Relaxed structures: InAs/Al0.6875Ga0.3125As0.25Sb0.75 on InAs(001)

Each layer is strained to the substrate's lattice, and an alloy is one quasirandom cell.

Bulk Al0.6875Ga0.3125As0.25Sb0.75, strained in its (001) plane (11 Al, 4 As, 5 Ga and 12 Sb atoms), relaxed in r2SCAN+rVV10:
32
Lattice="8.6069 0 0 0 8.6069 0 0 0 11.9317" pbc="T T T"
Al 0.125 4.309 0.808
Al 4.169 4.324 0.832
Al 0.112 8.601 0.836
Al 4.185 8.586 0.859
As 2.132 4.325 2.273
Sb 6.466 4.328 2.255
As 2.132 8.588 2.28
Sb 6.468 8.585 2.258
Al 2.14 2.157 3.573
Ga 2.08 6.453 3.679
Al 6.457 2.142 3.756
Al 6.578 6.47 3.841
Sb 0.049 2.144 5.205
Sb 4.248 2.136 5.201
As 0.065 6.472 5.196
Sb 4.272 6.469 5.199
Ga 0.027 4.403 6.607
Ga 4.285 4.307 6.687
Al 0.115 8.503 6.678
Ga 4.193 8.599 6.757
Sb 2.136 4.317 8.177
Sb 6.474 4.329 8.17
As 2.13 8.589 8.156
Sb 6.463 8.582 8.17
Al 2.134 2.037 9.576
Al 2.15 6.566 9.592
Al 6.463 2.146 9.72
Ga 6.446 6.459 9.739
Sb 0.054 2.134 11.211
Sb 4.241 2.135 11.215
Sb 0.045 6.472 11.198
Sb 4.248 6.471 11.204

A superlattice of the two layers (18 Al, 31 As, 6 Ga, 24 In and 17 Sb atoms), relaxed in r2SCAN:
96
Lattice="8.6069 0 0 0 8.6069 0 0 0 36.1508" pbc="T T T"
In 0.028 4.388 0.698
In 0.024 8.519 0.687
In 4.271 4.311 0.798
In 4.275 8.597 0.785
As 6.479 4.324 2.246
As 6.479 8.585 2.241
As 2.122 4.324 2.306
As 2.122 8.585 2.294
In 2.124 2.149 3.801
In 6.481 2.15 3.764
In 2.147 6.458 3.845
In 6.457 6.456 3.806
As 4.311 2.151 5.291
As 8.597 2.151 5.342
As 4.312 6.456 5.342
As 8.596 6.456 5.353
In 4.305 0.013 6.853
In 8.604 0.002 6.873
In 4.305 4.29 6.851
In 8.604 4.301 6.872
As 2.156 0.004 8.392
As 6.45 0.004 8.39
As 2.156 4.3 8.392
As 6.45 4.3 8.39
In 2.153 2.152 9.929
In 6.454 2.152 9.916
In 2.154 6.456 9.925
In 6.453 6.456 9.912
As 4.312 2.152 11.449
As 8.598 2.152 11.449
As 4.312 6.457 11.449
As 8.598 6.457 11.45
In 4.32 0.002 12.977
In 8.591 0.004 12.983
In 4.322 4.304 12.973
In 8.59 4.301 12.978
As 2.156 0.007 14.476
As 6.452 0.007 14.542
As 2.156 4.299 14.466
As 6.452 4.3 14.539
In 2.166 2.158 15.998
In 2.152 6.452 15.975
In 6.445 2.155 16.091
In 6.454 6.456 16.069
As 0.048 2.158 17.573
As 4.258 2.158 17.622
As 0.045 6.453 17.561
As 4.256 6.454 17.569
Al 0.115 8.604 18.843
Al 0.103 4.31 18.862
Al 4.195 4.334 18.9
Al 4.186 8.582 18.885
As 2.13 4.326 20.298
Sb 6.471 4.33 20.328
As 2.13 8.591 20.294
Sb 6.475 8.583 20.277
Al 2.14 2.157 21.596
Ga 2.08 6.458 21.704
Al 6.462 2.129 21.795
Al 6.586 6.483 21.883
Sb 0.056 2.141 23.242
Sb 4.247 2.133 23.233
As 0.072 6.478 23.239
Sb 4.273 6.474 23.234
Ga 0.034 4.405 24.649
Ga 4.287 4.307 24.723
Al 0.118 8.507 24.723
Ga 4.191 8.601 24.796
Sb 2.141 4.316 26.223
Sb 6.476 4.328 26.215
As 2.132 8.588 26.202
Sb 6.463 8.583 26.215
Al 2.136 2.033 27.626
Al 2.15 6.568 27.642
Al 6.465 2.146 27.769
Ga 6.446 6.46 27.787
Sb 0.056 2.128 29.262
Sb 4.243 2.13 29.267
Sb 0.047 6.475 29.251
Sb 4.246 6.474 29.258
Al 0.132 4.306 30.785
Al 4.161 4.321 30.81
Al 0.106 8.6 30.833
Al 4.188 8.586 30.855
Sb 6.466 4.324 32.212
As 2.13 4.319 32.264
As 2.132 8.587 32.276
Sb 6.465 8.585 32.271
Al 2.143 2.152 33.579
Al 6.447 2.167 33.746
Ga 2.074 6.45 33.688
Al 6.576 6.439 33.825
Sb 0.039 2.156 35.184
Sb 4.25 2.157 35.195
As 0.048 6.448 35.177
Sb 4.281 6.447 35.185
